Relaxed surfaces of BaLa4Si3O13 (P-6)

Miller indices refer to the conventional cell with roughly a = 9.8 Å, c = 7.3 Å. A slab's termination, or an adsorbate's site, needn't be the most stable one. Unless it was free, the lattice is the bulk crystal's, which may come from another functional.

A (0001) slab (4 Ba, 16 La, 52 O and 12 Si atoms), relaxed in r2SCAN with the first 34 atoms held:
84
Lattice="9.7835 0 0 -4.8917 8.4727 0 0 0 30.4557" pbc="T T F"
O 0 0 13.4
La 7.475 0.087 13.4
O 3.876 1.476 13.4
La 1.229 1.955 13.4
O 6.567 2.619 13.4
Si -1.73 3.32 13.4
O 1.566 4.373 13.4
O 4.232 4.378 13.4
O -1.887 4.93 13.4
Si 2.881 5.314 13.4
La 5.971 6.43 13.4
O 0.321 7.642 13.4
Si -1.151 8.311 13.4
O -0.861 2.811 14.691
O 2.888 6.322 14.691
O -2.027 7.813 14.691
La 4.892 2.824 15.238
Ba 0 5.648 15.217
O 6.857 0.866 15.747
O 2.213 2.102 15.747
O 5.606 5.505 15.747
O 0 0 17.069
Si 6.065 0.304 17.069
O 4.607 1.06 17.069
La -1.077 2.079 17.069
Si 2.123 3.068 17.069
O 6.562 3.46 17.069
O 0.756 3.908 17.069
O 3.506 3.953 17.069
Si 6.487 5.1 17.069
O -1.885 5.865 17.069
La 3.63 6.5 17.069
O 1.13 7.173 17.069
La -2.553 8.366 17.069
La 4.892 2.824 8.188
O 6.695 1.22 8.411
O 2.601 2.065 8.411
O 5.379 5.188 8.411
O 0.704 3.725 9.503
O -2.017 6.001 9.503
O 1.314 7.219 9.503
O 0 0 9.617
Si 6.127 0.336 9.681
Si 2.119 2.999 9.681
Si 6.429 5.138 9.681
La -1.063 2.079 9.849
La 3.622 6.513 9.849
La -2.56 8.353 9.849
O 4.637 1.006 9.907
O 6.594 3.513 9.907
O 3.444 3.954 9.907
O 7.006 0.765 11.005
O 2.052 2.023 11.005
O 5.618 5.685 11.005
Ba 0 5.648 11.35
La 4.892 2.824 11.682
O -0.872 2.821 12.085
O 2.885 6.307 12.085
O -2.013 7.818 12.085
O 6.918 0.821 18.358
O 2.143 2.071 18.358
O 5.614 5.581 18.358
Ba 0 5.648 18.928
La 4.892 2.824 19.207
O -0.805 2.899 19.376
O 2.784 6.326 19.376
O -1.978 7.721 19.376
O 0 0 20.568
La 7.477 0.041 20.633
La 1.189 1.977 20.633
La 6.01 6.455 20.633
O 3.671 1.422 20.7
O 6.717 2.468 20.7
Si -1.66 3.286 20.748
O 4.288 4.583 20.7
Si 2.876 5.392 20.748
Si -1.216 8.268 20.748
O 1.586 4.396 20.81
O -1.878 4.901 20.81
O 0.292 7.649 20.81
O -0.664 2.859 21.963
O 2.748 6.468 21.963
O -2.083 7.618 21.963
Ba 0 5.648 22.535

A (0001) slab (4 Ba, 16 La, 52 O and 12 Si atoms), relaxed in r2SCAN with the first 37 atoms held:
84
Lattice="9.7835 0 0 -4.8917 8.4727 0 0 0 29.9503" pbc="T T F"
O 0 0 12.861
Si 6.065 0.304 12.861
O 4.607 1.06 12.861
La -1.077 2.079 12.861
Si 2.123 3.068 12.861
O 6.562 3.46 12.861
O 0.756 3.908 12.861
O 3.506 3.953 12.861
Si 6.487 5.1 12.861
O -1.885 5.865 12.861
La 3.63 6.5 12.861
O 1.13 7.173 12.861
La -2.553 8.366 12.861
O 6.857 0.866 14.183
O 2.213 2.102 14.183
O 5.606 5.505 14.183
La 4.892 2.824 14.691
Ba 0 5.648 14.712
O -0.861 2.811 15.238
O 2.888 6.322 15.238
O -2.027 7.813 15.238
O 0 0 16.53
La 7.475 0.087 16.53
O 3.876 1.476 16.53
La 1.229 1.955 16.53
O 6.567 2.619 16.53
Si -1.73 3.32 16.53
O 1.566 4.373 16.53
O 4.232 4.378 16.53
O -1.887 4.93 16.53
Si 2.881 5.314 16.53
La 5.971 6.43 16.53
O 0.321 7.642 16.53
Si -1.151 8.311 16.53
O -0.861 2.811 17.822
O 2.888 6.322 17.822
O -2.027 7.813 17.822
O -0.896 2.346 8.157
O 3.308 6.524 8.157
O -2.412 8.075 8.157
O 1.749 4.331 9.106
O -2.016 4.792 9.106
O 0.266 7.822 9.106
La 7.483 0.067 9.227
La 1.208 1.959 9.227
Si -1.754 3.207 9.245
Si 2.991 5.351 9.245
La 5.984 6.447 9.227
Si -1.238 8.388 9.245
O 3.654 1.537 9.367
O 6.625 2.396 9.367
O 4.396 4.54 9.367
O 0 0 9.749
O -0.84 2.975 10.62
O 2.735 6.258 10.62
O -1.895 7.713 10.62
Ba 0 5.648 10.747
La 4.892 2.824 10.801
O 6.964 0.811 11.615
O 2.112 2.036 11.615
O 5.599 5.625 11.615
La 4.892 2.824 18.198
Ba 0 5.648 18.358
O 7.121 0.515 19.052
O 1.777 2.049 19.052
O 5.777 5.909 19.052
O 4.636 0.973 19.944
O 6.622 3.529 19.944
O 3.416 3.971 19.944
La -1.044 2.029 20.029
La 3.657 6.555 20.029
La -2.613 8.362 20.029
Si 6.086 0.286 20.306
Si 2.097 3.059 20.306
Si 6.492 5.128 20.306
O 0 0 20.399
O 0.73 3.893 20.615
O -1.885 5.894 20.615
O 1.155 7.158 20.615
O 6.648 1.213 21.532
O 2.618 2.109 21.532
O 5.409 5.151 21.532
La 4.892 2.824 21.781
Ba 0 5.648 22.343

A (10-12) slab (8 Ba, 32 La, 104 O and 24 Si atoms), relaxed in r2SCAN with the first 79 atoms held:
168
Lattice="9.7835 0 0 0 18.4661 0 0 0 30.5955" pbc="T T F"
Si 8.053 7.421 12.25
O 2.888 10.689 12.242
O 1.67 16.782 12.194
Si 7.014 16.423 12.35
O 6.567 6.777 12.529
O 0.714 0.718 12.595
O 2.865 3.255 12.646
La 3.815 15.515 12.743
La 1.229 6.169 12.792
Ba 4.892 1.06 13.023
O 3.876 5.729 12.983
Ba 0 10.28 12.993
O 9.499 14.58 13.148
O 7.78 1.887 13.239
Si 1.173 13.886 13.448
La 7.475 4.454 13.535
O 5.606 10.359 13.536
Si 3.741 4.225 13.634
O 0 4.374 13.569
O 8.923 7.467 13.638
La 7.231 13.509 13.612
O 4.892 13.607 13.569
O 5.213 3.612 13.899
O 7.105 16.061 13.947
La 4.892 7.696 14.134
O 1.13 12.415 14.086
La 0 16.926 14.127
La 1.079 2.5 14.381
La 3.63 11.797 14.353
O 1.965 14.927 14.438
O 7.898 11.214 14.606
O 4.031 17.131 14.634
Si 7.773 1.476 14.824
O 2.213 7.236 14.888
Si 6.487 10.513 14.909
O 3.004 1.123 14.977
O 2.865 4.282 15.017
O 6.458 0.612 15.198
O 9.124 0.616 15.197
O 6.857 6.101 15.379
O 0.756 9.418 15.383
O 3.506 9.46 15.365
O 7.78 2.914 15.609
O 6.562 9.007 15.561
Si 3.162 18.112 15.617
Si 2.123 8.648 15.717
O 1.675 17.468 15.896
O 5.606 11.409 15.962
O 7.756 13.946 16.013
La 8.707 7.74 16.11
La 6.121 16.86 16.159
O 8.768 16.42 16.35
Ba 4.892 2.505 16.36
Ba 0 11.751 16.39
O 4.607 6.805 16.515
O 2.888 12.578 16.606
Si 6.065 6.111 16.815
O 0.714 2.584 16.902
O 0 5.832 16.936
La 2.584 15.145 16.902
O 4.892 15.065 16.936
La 2.339 5.734 16.979
Si 8.632 14.917 17.001
O 4.031 18.158 17.005
O 2.213 8.286 17.314
O 0.321 14.303 17.266
O 6.022 4.64 17.453
La 4.892 9.151 17.494
La 0 18.388 17.501
La 8.521 4.022 17.72
La 5.971 13.191 17.748
O 6.857 7.152 17.805
O 3.006 3.439 17.973
O 8.923 9.356 18.001
Si 2.881 12.167 18.191
Si 1.596 2.738 18.276
O 7.896 11.814 18.344
O 7.105 17.927 18.255
O 7.756 14.973 18.384
O 3.625 16.314 7.984
O 1.642 4.2 8.549
O 3.994 13.598 8.502
O 0.69 6.564 8.75
O 7.13 3.462 8.78
O 3.484 6.365 8.775
Si 3.336 15.055 8.901
Si 2.036 5.713 9.038
O 1.795 14.692 9.315
Ba 0.232 8.898 9.442
O 7.453 11.291 9.435
La 8.946 4.683 9.533
Ba 4.737 17.893 9.481
La 6.048 13.703 9.682
O 2.781 9.851 9.836
O 8.616 13.644 9.772
O 4.593 3.651 9.929
Si 6.157 3.177 10.044
La 2.621 12.266 10.191
O 0.52 18.041 10.219
La 2.325 2.875 10.326
O 0.278 11.433 10.348
Si 8.587 12.099 10.297
O 4.193 15.364 10.334
O 6.21 1.595 10.487
O 0.001 2.869 10.559
O 2.182 5.39 10.71
La 4.664 5.979 10.684
La 0.145 15.409 10.675
O 4.915 12.198 10.767
O 2.935 0.469 11.058
La 8.52 1.072 11.093
La 6.045 10.299 11.147
O 6.785 4.199 11.191
O 8.903 6.363 11.319
Si 2.882 9.295 11.364
O 7.976 8.858 11.496
Si 1.52 18.255 11.482
O 6.944 14.994 11.572
O 1.566 8.403 11.73
O 4.261 8.418 11.651
O 7.905 12.03 11.813
O 1.984 13.869 12.028
O 8.415 17.177 12
O 5.703 17.29 11.979
O 4.262 11.328 18.537
O 1.587 11.326 18.65
O 8.395 1.682 18.723
O 1.64 1.233 18.923
O 2.131 16.677 18.863
O 5.639 1.599 19.024
Si 8.153 10.36 19.031
O 2.893 13.598 18.987
Si 7.053 0.828 19.174
O 0.755 3.65 19.342
O 3.064 6.137 19.325
La 1.196 9.05 19.443
O 6.672 9.693 19.432
La 3.764 18.446 19.369
O 3.793 8.808 19.717
O 9.744 7.16 19.805
O 9.534 17.357 19.778
O 7.711 4.729 19.883
Ba 5.038 4.156 19.979
Ba 9.681 13.234 19.978
O 4.968 16.658 20.141
La 7.471 7.201 20.196
O 5.497 13.194 20.188
O 9.13 10.433 20.318
La 7.286 16.387 20.28
Si 1.222 16.824 20.254
Si 3.668 7.27 20.367
O 7.429 0.39 20.708
La 9.677 1.389 20.818
O 5.173 6.836 20.778
La 5.127 10.808 20.752
La 3.664 14.935 20.823
La 0.901 5.586 20.974
O 1.246 15.391 20.992
O 1.91 18.055 21.078
O 2.443 7.384 21.437
O 7.67 14.243 21.355
Si 7.889 4.384 21.55
Si 6.284 13.471 21.673
O 9.2 3.394 21.754
O 6.482 3.866 22.021
O 8.476 5.879 21.968
O 6.348 11.935 22.205
O 5.2 14.422 22.406
